Relaxed point defects in CuAl5S8 (F-43m)

Each is one defect in a periodic cell, named by the atoms that it adds and removes. Nearby atoms may have rearranged, and its site needn't be the most stable one. Unless it was free, the lattice is the bulk crystal's, which may come from another functional.

Al in place of one Cu atom (Al21Cu3S32, charge +2), loosely relaxed in r2SCAN+rVV10:
56
Lattice="0 9.929 0 -9.929 0 0 0 0 9.929" pbc="T T T"
S -6.14 1.153 1.153
S -8.775 3.788 1.153
S -1.155 6.135 1.153
S -3.793 8.773 1.154
Al -3.724 1.303 1.301
S -1.293 1.288 1.29
S -3.649 3.644 1.294
Al -1.307 3.718 1.305
Al -8.624 6.205 1.302
S -6.284 6.28 1.294
S -8.64 8.635 1.29
Al -6.21 8.621 1.305
Al -7.429 2.5 2.5
Al -2.501 7.426 2.5
S -3.641 1.297 3.639
S -1.296 3.644 3.646
S -8.632 6.287 3.639
S -6.284 8.632 3.646
Al -1.304 1.304 3.721
Al -3.656 3.656 3.654
Al -6.272 6.272 3.654
Al -8.625 8.624 3.721
S -8.775 1.153 3.791
S -6.118 3.81 3.808
S -3.812 6.116 3.809
S -1.155 8.773 3.791
Cu -4.953 0.013 4.951
Cu -9.915 4.975 4.951
S -1.155 1.153 6.137
S -3.81 3.81 6.116
S -6.118 6.118 6.116
S -8.775 8.773 6.138
Al -8.624 1.305 6.205
Al -1.307 8.622 6.209
S -6.282 1.294 6.281
S -8.635 3.646 6.28
Al -6.273 3.655 6.271
Al -3.656 6.272 6.27
S -1.296 6.28 6.282
S -3.648 8.632 6.283
Al -2.501 2.5 7.426
Al -7.428 7.427 7.426
S -8.632 1.296 8.63
Al -6.207 1.304 8.622
S -6.282 3.646 8.633
Al -8.624 3.721 8.622
Al -1.304 6.205 8.623
S -3.641 6.288 8.63
Al -3.724 8.625 8.623
S -1.293 8.636 8.638
S -3.793 1.154 8.772
S -1.155 3.789 8.773
S -8.775 6.135 8.773
S -6.14 8.773 8.773
Al -9.924 0.004 9.922
Cu -4.953 4.975 9.912

One Cu vacancy (Al40Cu7S64, charge -1), loosely relaxed in r2SCAN+rVV10:
111
Lattice="-9.929 0 9.929 0 9.929 9.929 -9.929 9.929 0" pbc="T T T"
S -1.273 1.275 1.275
S -3.658 3.662 1.306
S -6.266 6.271 1.301
S -8.655 8.657 1.27
Al -8.621 8.624 3.597
Al -11.238 11.241 3.602
S -3.661 1.307 3.661
Al -3.655 3.659 3.656
S -1.304 3.663 3.659
S -8.624 6.272 3.659
Al -6.272 6.276 3.654
S -6.27 8.627 3.656
S -6.124 3.807 3.802
S -3.802 6.129 3.803
S -11.088 8.771 3.806
S -8.768 11.092 3.805
S -3.801 3.807 6.124
S -6.124 6.129 6.124
S -8.766 8.771 6.111
S -11.088 11.093 6.113
S -6.264 1.306 6.266
S -8.621 3.662 6.27
Al -6.27 3.659 6.271
S -11.233 6.272 6.269
Al -3.654 6.275 6.272
S -1.301 6.27 6.267
S -13.582 8.621 6.273
Al -11.227 8.629 6.267
S -3.656 8.626 6.271
Al -8.625 11.231 6.267
S -6.268 11.237 6.269
S -8.617 13.587 6.272
Al -7.451 7.456 7.452
Al -12.403 12.408 7.452
Al -8.619 3.602 8.62
S -6.268 3.663 8.622
S -13.585 6.273 8.62
Al -11.228 6.27 8.627
S -3.659 6.271 8.624
Al -13.588 8.63 8.628
S -11.235 8.624 8.62
Al -3.597 8.623 8.622
Al -16.253 11.24 8.618
S -8.621 11.238 8.621
Al -6.266 11.232 8.626
Al -8.626 13.591 8.627
S -6.27 13.587 8.618
Al -11.236 16.259 8.619
S -8.651 1.274 8.653
S -1.27 8.655 8.656
S -11.087 3.808 8.768
S -8.766 6.117 8.767
S -16.049 8.771 8.767
S -6.111 8.771 8.767
S -13.741 11.092 8.767
S -3.804 11.091 8.769
S -11.088 13.747 8.767
S -8.767 16.052 8.767
Cu -9.923 9.921 9.927
Cu -14.888 14.886 9.93
S -8.767 3.808 11.088
S -11.088 6.117 11.089
S -13.742 8.771 11.088
S -3.805 8.771 11.089
S -16.05 11.092 11.088
S -6.112 11.093 11.089
S -8.766 13.747 11.088
S -11.088 16.053 11.088
Al -11.236 3.603 11.237
Al -8.626 6.27 11.229
S -6.268 6.272 11.235
Al -16.257 8.623 11.234
S -8.619 8.623 11.237
Al -6.266 8.629 11.228
Al -13.587 11.231 11.229
S -11.232 11.236 11.233
Al -3.6 11.24 11.238
S -13.583 13.586 11.238
Al -11.228 13.591 11.229
Al -8.619 16.26 11.236
Al -12.403 7.456 12.404
Al -17.378 12.409 12.407
Al -7.451 12.408 12.404
Al -12.405 17.382 12.406
S -8.619 6.273 13.585
Al -8.627 8.63 13.589
S -6.271 8.622 13.584
S -13.585 11.238 13.585
Al -11.228 11.231 13.588
Al -13.586 13.589 13.587
S -11.236 13.587 13.584
Al -16.198 16.201 13.586
S -11.088 8.77 13.744
S -8.766 11.092 13.743
S -16.053 13.734 13.731
S -13.729 16.058 13.73
Cu -14.888 9.924 14.891
Cu -19.849 14.887 14.892
Cu -9.926 14.886 14.892
Cu -14.889 19.847 14.892
S -8.766 8.771 16.05
S -11.087 11.092 16.051
S -13.729 13.734 16.053
S -16.054 16.058 16.054
Al -16.197 13.589 16.198
Al -13.585 16.201 16.198
Al -11.234 8.623 16.257
Al -8.617 11.239 16.255
Al -12.406 12.409 17.379
Al -17.378 17.381 17.379
Cu -14.889 14.887 19.853
